Relaxed point defects in AgAl17Zn6O32 (P-42m)

Each is one defect in a periodic cell, named by the atoms that it adds and removes. Nearby atoms may have rearranged, and its site needn't be the most stable one. Unless it was free, the lattice is the bulk crystal's, which may come from another functional.

One O vacancy (Ag2Al34O63Zn12), relaxed in r2SCAN:
111
Lattice="0 8.1183 -8.0834 8.1183 0 -8.0834 0 -8.1183 -8.0834" pbc="T T T"
Al 7.095 1.044 -21.227
O 7.228 -0.89 -21.1
Zn 8.115 -4.048 -20.197
Zn 4.07 -0.003 -20.197
O 7.235 0.933 -19.343
Al 7.129 -0.989 -19.195
O 6.984 -2.905 -19.03
O 5.213 -1.134 -19.03
Zn 6.103 2.01 -18.188
O 5.129 -2.989 -17.194
Al 3.059 1.027 -17.175
Al 7.101 5.048 -17.184
O 7.224 -4.94 -17.057
Al 7.137 -3.04 -17.142
Al 5.078 -0.981 -17.142
O 3.178 -0.894 -17.057
O 7.213 3.16 -17.067
O 4.934 0.935 -17.05
Ag 7.629 -0.489 -16.641
Al 4.067 -4.051 -16.162
Al 4.061 4.061 -16.159
O 3.167 0.911 -15.259
O 7.218 4.941 -15.271
O 7.23 -3.184 -15.236
O 4.934 -0.888 -15.236
Al 7.118 3.027 -15.162
O 5.085 -5.08 -15.109
Al 7.111 -5.059 -15.142
O 3.038 -3.033 -15.109
Al 3.059 -1.007 -15.142
Al 5.074 1.029 -15.142
O 5.097 3.033 -15.101
O 6.857 -6.859 -14.967
O 1.26 -1.261 -14.967
O 6.923 1.189 -15.024
Zn 6.118 6.118 -14.167
Zn 6.102 -2.016 -14.147
Zn 2.028 2.028 -14.138
O 6.966 2.963 -13.251
O 5.146 -6.952 -13.239
O 6.954 -5.143 -13.237
O 1.167 -2.972 -13.239
O 2.976 -1.164 -13.237
Al 7.102 1.02 -13.163
O 5.166 1.179 -13.243
Al 5.061 -5.061 -13.122
Al 3.058 -3.057 -13.122
Al 1.044 -1.023 -13.144
Al 5.08 3.071 -13.11
Al 3.071 5.08 -13.11
O 3.162 -4.957 -13.029
O 4.956 -3.162 -13.028
O 7.218 -0.9 -13.02
O 0.908 0.908 -13.025
O 3.18 3.18 -13.009
O 4.981 4.981 -13.005
Zn 4.061 0.012 -12.123
Zn 0.012 4.061 -12.123
O 0.933 -0.884 -11.259
O 4.956 -4.958 -11.221
O 3.161 -3.162 -11.221
O 7.222 0.897 -11.236
O 4.982 3.185 -11.201
O 3.185 4.982 -11.201
Al 3.058 -5.06 -11.128
Al 5.06 -3.058 -11.127
Al 7.085 -1.034 -11.119
Al 1.041 1.041 -11.103
Al 3.071 3.071 -11.106
Al 5.084 5.084 -11.101
O 2.975 -6.952 -11.009
O 1.167 -5.143 -11.009
O 6.95 -2.977 -11.013
O 5.142 -1.168 -11.013
O 2.969 1.178 -10.991
O 1.178 2.969 -10.991
Zn 2.01 -2.015 -10.105
Zn 6.117 2.002 -10.084
Zn 2.002 6.117 -10.084
O 1.259 -6.86 -9.286
O 6.853 -1.265 -9.289
O 1.187 1.187 -9.232
Al 1.027 -5.059 -9.091
O 3.037 -5.082 -9.135
O 5.08 -3.038 -9.14
Al 5.048 -1.017 -9.101
Al 3.026 1.004 -9.086
Al 1.004 3.026 -9.086
O 3.031 3.031 -9.13
O 0.935 -3.185 -8.967
O 3.16 -0.905 -8.984
O 4.941 0.901 -8.98
O 0.901 4.941 -8.98
Ag 8.112 -0.006 -8.09
O 0.911 -4.951 -7.176
O 4.941 -0.9 -7.187
O 3.161 0.906 -7.184
O 0.906 3.161 -7.184
Al 1.029 -3.044 -7.058
Al 3.027 -1.001 -7.079
Al 5.049 1.017 -7.068
Al 1.017 5.049 -7.068
O 3.033 -3.021 -7.017
O 1.189 -1.196 -6.941
Zn 2.013 2.013 -6.064
O 1.179 -2.953 -5.159
O 2.963 -1.152 -5.168
Al 1.02 -1.016 -5.08
O 0.901 0.901 -4.935
O 0.897 -0.896 -3.153
Al 1.032 1.032 -3.035
